Relaxed surfaces of B2SiBeAs4 (I-4)

Miller indices refer to the conventional cell with roughly a = 5.1 Å, c = 10.1 Å. A slab's termination, or an adsorbate's site, needn't be the most stable one. Unless it was free, the lattice is the bulk crystal's, which may come from another functional.

A (001) slab (24 As, 12 B, 6 Be and 6 Si atoms), relaxed in r2SCAN with the first 16 atoms held:
48
Lattice="7.1843 0 0 0 7.1843 0 0 0 27.714" pbc="T T F"
Be 1.796 1.796 11.949
B 5.388 1.796 11.949
B 1.796 5.388 11.949
Be 5.388 5.388 11.949
As 7.111 1.644 13.141
As 3.666 1.948 13.141
As 3.519 5.236 13.141
As 0.073 5.54 13.141
B 0 0 14.453
Si 3.592 0 14.453
Si 0 3.592 14.453
B 3.592 3.592 14.453
As 1.644 0.073 15.765
As 1.948 3.519 15.765
As 5.236 3.666 15.765
As 5.54 7.111 15.765
Be 5.347 2.732 7.397
Be 1.838 4.452 7.397
B 1.914 2.596 7.535
B 5.27 4.588 7.535
As 3.568 1.605 8.03
As 3.616 5.579 8.03
As 0.109 1.967 8.135
As 7.075 5.217 8.135
Si 0 0 9.415
B 3.592 0 9.386
Si 3.592 3.592 9.384
B 0 3.592 9.542
As 5.232 0.067 10.72
As 1.952 7.117 10.72
As 5.524 3.527 10.792
As 1.66 3.657 10.792
B 1.795 1.796 16.927
B 5.389 5.388 16.927
Be 5.39 1.796 17.005
Be 1.795 5.388 17.005
As 3.467 1.651 18.148
As 0.125 1.941 18.15
As 7.059 5.243 18.15
As 3.717 5.533 18.148
B 3.592 0 19.431
B 0 3.592 19.433
Si 0 0 19.514
Si 3.592 3.592 19.513
As 5.225 0.523 20.758
As 5.551 3.069 20.758
As 1.634 4.115 20.758
As 1.959 6.661 20.758

A (100) slab (20 As, 10 B, 5 Be and 5 Si atoms), relaxed in r2SCAN:
40
Lattice="5.0801 0 0 0 10.0177 0 0 0 26.8991" pbc="T T F"
As 1.055 0.621 6.869
As 4.614 8.621 7.089
Si 2.735 9.787 8.313
Be 0.39 2.09 8.421
B 0.481 7.273 8.617
B 1.791 6.009 8.801
As 1.37 3.92 9.433
As 3.749 6.445 9.435
As 3.857 1.339 9.71
As 1.278 8.721 9.877
B 2.536 2.599 10.811
B 0.029 0.046 10.896
Si 4.941 5.005 10.876
Be 2.61 7.549 11.066
As 1.215 1.394 11.966
As 3.617 3.691 12.228
As 4.004 8.773 12.169
As 1.3 6.304 12.335
Si 2.54 0.095 13.45
Be 0 2.529 13.45
B 2.54 4.998 13.45
B 0 7.539 13.45
As 3.78 6.304 14.564
As 1.463 3.691 14.671
As 1.076 8.773 14.73
As 3.865 1.394 14.933
Be 2.47 7.549 15.833
B 5.051 0.046 16.003
Si 0.14 5.005 16.023
B 2.544 2.599 16.088
As 3.802 8.721 17.022
As 1.223 1.339 17.189
As 3.71 3.92 17.466
As 1.331 6.445 17.464
B 3.289 6.009 18.098
B 4.599 7.273 18.282
Be 4.69 2.09 18.478
Si 2.345 9.787 18.586
As 0.466 8.621 19.81
As 4.026 0.621 20.03

A (001) slab (24 As, 12 B, 6 Be and 6 Si atoms), relaxed in r2SCAN with the first 20 atoms held:
48
Lattice="5.0801 0 0 0 10.1601 0 0 0 28.9066" pbc="T T F"
Be 2.54 0 11.949
B 0 2.54 11.949
Be 2.54 5.08 11.949
B 0 7.62 11.949
As 1.111 1.214 13.141
As 3.97 3.866 13.141
As 1.111 6.294 13.141
As 3.97 8.946 13.141
B 0 0 14.453
Si 2.54 2.54 14.453
B 0 5.08 14.453
Si 2.54 7.62 14.453
As 3.866 1.111 15.765
As 1.214 3.97 15.765
As 3.866 6.191 15.765
As 1.214 9.05 15.765
B 2.54 0 16.958
Be 0 2.54 16.958
B 2.54 5.08 16.958
Be 0 7.62 16.958
Be 0.743 8.185 7.46
B 1.978 9.636 7.637
As 1.402 1.35 8.035
As 3.342 4.088 8.017
As 1.649 6.167 8.207
As 3.721 8.743 8.157
Si 0.02 0.041 9.409
B 2.519 2.616 9.377
Si 5.014 5.061 9.41
B 2.587 7.539 9.515
As 3.73 1.47 10.725
As 1.289 3.646 10.738
As 3.784 6.49 10.816
As 1.327 8.731 10.761
As 3.63 3.755 18.107
As 1.434 6.424 18.132
As 1.461 1.298 18.169
As 3.675 8.872 18.178
B 2.526 7.669 19.442
B 2.607 2.531 19.457
Si 5.066 5.069 19.455
Si 0.009 0.03 19.566
As 1.085 3.374 20.721
As 3.57 6.414 20.754
As 1.284 8.641 20.848
As 4.053 1.766 20.864
B 0.37 6.891 21.234
Be 1.605 5.451 21.44

A (110) slab (12 As, 6 B, 3 Be and 3 Si atoms), relaxed in r2SCAN with the first 8 atoms held:
24
Lattice="6.1638 0 0 -1.9769 5.8382 0 0 0 23.0859" pbc="T T F"
As 3.117 2.095 10.532
B 3.082 0 10.684
Be -0.988 2.919 10.684
As -0.868 5.133 10.836
As 2.163 5.267 12.407
B 0 0 12.48
Si 2.093 2.919 12.48
As -0.108 2.1 12.554
As -1.054 5.022 6.822
As 3.115 2.311 7.154
Be 2.826 0.138 7.432
B 4.924 3.124 7.548
As 0.096 2.31 8.809
Si -1.946 5.8 8.82
B 2.087 2.915 8.879
As 2.01 5.006 8.984
As -0.922 4.999 14.13
B 5.14 2.918 14.269
Be 1.169 5.809 14.347
As 3.188 2.203 14.457
B 1.875 3.16 15.65
Si 5.865 0.129 15.718
As -0.011 2.432 16.114
As 1.948 5 16.469

A (102) slab (24 As, 12 B, 6 Be and 6 Si atoms), relaxed in r2SCAN with the first 16 atoms held:
48
Lattice="5.0801 0 0 0 14.2682 0 0 0 23.0328" pbc="T T F"
As 3.754 1.838 10.519
As 3.97 5.248 10.507
B 0 3.466 10.588
B 0 7.033 10.588
Be 0 10.6 10.588
As 3.651 12.302 10.585
Si 0 14.168 10.588
As 3.866 8.745 10.743
As 1.214 7.164 12.302
As 1.429 10.573 12.29
Be 2.54 1.658 12.372
As 1.111 3.36 12.368
Si 2.54 5.225 12.372
B 2.54 8.792 12.372
B 2.54 12.359 12.372
As 1.326 14.071 12.526
As 3.769 5.546 6.69
As 3.468 1.693 6.846
As 3.932 8.886 6.833
As 3.719 12.295 7.045
Be 4.771 14.198 7.348
Si 4.699 3.551 7.354
B 4.783 7.129 7.448
B 4.786 10.647 7.522
Be 2.591 5.245 8.743
As 1.259 10.794 8.742
As 1.422 14.198 8.69
B 2.549 1.692 8.795
As 1.164 6.969 8.814
Si 2.564 8.854 8.767
B 2.537 12.44 8.787
As 1.344 3.412 8.936
As 4.001 1.631 14.096
B 5.05 3.417 14.146
As 3.684 8.679 14.132
As 3.781 12.479 14.116
Be 0.037 6.996 14.214
Si 0.059 10.554 14.233
B 0.012 14.114 14.154
As 3.896 5.152 14.299
B 2.255 5.26 15.46
B 2.204 8.679 15.515
Si 2.236 1.624 15.562
Be 2.216 12.255 15.634
As 1.12 3.621 15.975
As 1.364 6.947 16.111
As 0.975 14.05 16.084
As 1.241 10.344 16.244

A (121) slab (20 As, 10 B, 5 Be and 5 Si atoms), relaxed in r2SCAN with the first 15 atoms held:
40
Lattice="6.1638 0 0 0.1165 9.4653 0 0 0 24.8124" pbc="T T F"
As 3.164 8.267 10.5
Be 1.105 7.446 10.672
As 2.201 2.093 10.847
Si 6.164 1.363 11.226
As 0.985 5.34 11.371
B 5.175 4.746 11.779
As 6.211 8.684 12.184
B 4.187 8.128 12.333
As 5.14 2.865 12.715
Be 3.082 2.045 12.887
As 4.295 6.157 13.063
Si 2.093 5.427 13.441
As 3.078 9.404 13.587
B 1.105 8.809 13.995
As 2.024 3.283 14.4
As 2.824 7.285 7.039
As 2.071 0.258 7.675
B 1.357 6.184 7.875
As 1.327 4.153 8.076
B 0.359 9.35 8.393
As 6.178 7.425 8.632
Be 5.502 3.462 8.711
Si 4.007 6.756 8.995
As 5.084 1.286 9.085
B 3.096 0.639 9.536
As 4.079 4.605 9.944
B 2.061 4.039 10.079
B 6.163 2.716 14.54
As 1.045 6.945 14.946
Be 5.116 6.16 15.163
As 0.055 0.711 15.28
Si 4.106 9.461 15.719
As 5.025 4.047 15.778
B 3.101 3.325 16.228
B 2.425 6.559 16.398
As 4.145 7.409 16.858
Be 1.143 1.342 17.075
As 3.259 1.523 17.32
Si 0.518 3.457 17.286
As 2.331 4.853 17.562

A (114) slab (20 As, 10 B, 5 Be and 5 Si atoms), relaxed in r2SCAN with the first 16 atoms held:
40
Lattice="7.1843 0 0 3.5921 8.758 0 0 0 23.1629" pbc="T T F"
As 8.828 5.121 9.969
Be 1.796 2.906 10.06
B 5.388 2.906 10.06
As 5.54 5.001 10.053
As 3.666 8.16 11.049
Si 3.592 5.811 11.087
B 7.184 5.811 11.087
As 7.111 7.91 11.223
As 5.236 2.175 12.023
As 1.948 2.054 12.107
B 5.388 8.717 12.114
Be 8.98 8.717 12.114
B 3.592 2.865 13.141
Si 7.184 2.865 13.141
As 7.258 5.213 13.103
As 3.519 4.964 13.277
As 7.343 5.443 6.668
As 3.395 5.169 6.759
Si 6.31 3.49 7.288
B 4.301 3.577 7.431
As 5.217 8.069 7.743
As 9.125 7.959 7.872
Be 5.371 5.769 7.986
B 8.953 5.872 8.024
Si 7.169 8.707 8.925
As 3.676 2.371 9.007
B 3.574 8.71 8.973
As 7.102 2.105 9.093
As 5.29 7.965 14.122
Be 5.389 5.718 14.216
B 8.935 5.698 14.203
As 9.031 7.808 14.247
B 10.71 8.733 14.72
As 3.733 2.291 15.184
As 7.189 1.892 15.37
Si 7.166 8.68 15.469
B 5.555 3.031 15.717
Be 1.814 3.082 15.864
As 5.936 4.871 16.241
As 8.449 5.122 16.208

A (114) slab (20 As, 10 B, 5 Be and 5 Si atoms), relaxed in r2SCAN with the first 16 atoms held:
40
Lattice="7.1843 0 0 3.5921 8.758 0 0 0 23.1629" pbc="T T F"
As 8.828 5.121 9.969
Be 1.796 2.906 10.06
B 5.388 2.906 10.06
As 5.54 5.001 10.053
As 3.666 8.16 11.049
Si 3.592 5.811 11.087
B 7.184 5.811 11.087
As 7.111 7.91 11.223
As 5.236 2.175 12.023
As 1.948 2.054 12.107
B 5.388 8.717 12.114
Be 8.98 8.717 12.114
B 3.592 2.865 13.141
Si 7.184 2.865 13.141
As 7.258 5.213 13.103
As 3.519 4.964 13.277
As 7.326 5.421 6.689
As 3.415 5.164 6.791
Si 6.319 3.467 7.279
B 4.31 3.562 7.43
As 5.214 8.051 7.825
As 9.117 7.934 7.884
Be 5.37 5.744 7.952
B 8.959 5.824 7.994
Si 7.181 8.717 8.93
As 3.675 2.375 9.012
B 10.742 8.713 8.963
As 7.102 2.104 9.098
As 5.292 7.969 14.115
Be 5.387 5.724 14.214
B 8.935 5.7 14.201
As 9.018 7.811 14.243
B 10.702 8.741 14.713
As 3.73 2.293 15.178
As 7.186 1.894 15.373
Si 7.158 8.684 15.478
B 5.552 3.034 15.716
Be 1.811 3.088 15.857
As 5.936 4.874 16.237
As 8.454 5.128 16.207
